Relaxed surfaces of SiAsS (Pnna)

Miller indices refer to the conventional cell with roughly a = 4.8 Å, b = 9.7 Å, c = 11.7 Å. A slab's termination, or an adsorbate's site, needn't be the most stable one. Unless it was free, the lattice is the bulk crystal's, which may come from another functional.

A (001) slab (8 As, 8 S and 8 Si atoms), relaxed in r2SCAN+rVV10:
24
Lattice="4.8332 0 0 0 9.6983 0 0 0 22.6889" pbc="T T F"
S 2.739 3.425 6.944
S 4.511 6.273 6.944
As 0.364 0.905 6.977
As 2.052 8.793 6.977
Si 3.625 4.849 8.272
Si 1.513 2.42 8.403
Si 0.904 7.278 8.403
Si 3.625 0 8.539
As 0.369 3.941 9.825
As 2.047 5.758 9.825
S 2.733 1.419 9.869
S 4.517 8.279 9.869
S 0.316 1.419 12.82
S 2.101 8.279 12.82
As 2.786 3.941 12.864
As 4.464 5.758 12.864
Si 1.208 0 14.149
Si 3.929 2.42 14.286
Si 3.321 7.278 14.286
Si 1.208 4.849 14.417
As 2.781 0.905 15.712
S 0.322 3.425 15.745
S 2.094 6.273 15.745
As 4.469 8.793 15.712
